Sc2Ni2Se7 (Fd-3m)

Sc2Ni2Se7 was built from Sc2Ni2O7 (Fd-3m; itself a constructed crystal) by replacing O by Se.

VASP relaxed the cell in r2SCAN, with PBE PAW potentials (Sc_sv, Ni, Se), a 520 eV cutoff, Gaussian smearing of 0.1 eV. That geometry also served for MGGAC (VASP). A copy was also relaxed with PBEsol (GPAW) and the machine-learned potential PET-OMAD-S.

Computing times, on virtual CPUs of a shared Intel Xeon server
Method | k-points | One run
r2SCAN (VASP) | 5×5×5 | not given
r2SCAN (GPAW) | 5×5×5 | 2.4 h on 8 CPUs
PBEsol (GPAW) | 5×5×5 | 8.5 min on 8 CPUs
revTPSS (VASP) | 5×5×5 | not given
MGGAC (VASP) | 5×5×5 | not given
HSE06 (VASP) | 3×3×3 | not given
HSEsol (VASP) | 3×3×3 | not given
PET-OMAD-S | n/a | under 1 s on 1 CPU
PBEsol+DMFT (w2dynamics) | 4×4×4 | not given
One run is the wall time to compute the 22-atom cell from scratch, at fixed geometry with those k-points, plus any analysis of its bands, orbitals and charges, which differs between methods. DMFT's k-points and times are for primitive cells, which can have fewer atoms, and one run covers its bands and all the iterations of its loop.

The properties listed below are for a state with no moment on Ni. MGGAC is a meta-GGA whose exchange comes from a model hole and depends on the kinetic energy density alone. The density of states is a broadened average over interpolated bands, and can be 20% or more from the value at the Fermi level itself.

Cubic, Fd-3m (No. 227, origin choice 1), with a = 12.177 Å
Se 8b (0, 0, 1/2), 48f (0, 0, 0.2122)
Sc 16d (0.1250, 0.1250, 0.6250)
Ni 16c (0.1250, 0.1250, 0.1250)

Formation energy (eV/atom): r2SCAN gives −0.924, PBEsol gives −0.844
Volume per atom (Å³): r2SCAN gives 20.52, PBEsol gives 19.85, PET-OMAD-S gives 19.84
Bulk modulus (GPa): PET-OMAD-S gives 90
Density of states within 0.4 eV of E_F (states/eV per atom): r2SCAN gives 0.38, PBEsol gives 0.41, MGGAC gives 0.33

It has no band gap in r2SCAN, and the states at the Fermi level are mainly Se p and Ni d. Dynamical mean-field theory (PBEsol+DMFT in w2dynamics; U = 8.9 eV and J = 0.93 eV on Ni d; a static U of 3 eV on Se p) describes the paramagnet at 600 K. Such results depend on U and J, and some true Mott insulators stay metals. The paramagnet is a Fermi liquid. It has a mass enhancement of 1.1 and no large unscreened d moment.

At 0 K, PET-OMAD-S finds no imaginary vibration at the zone centre.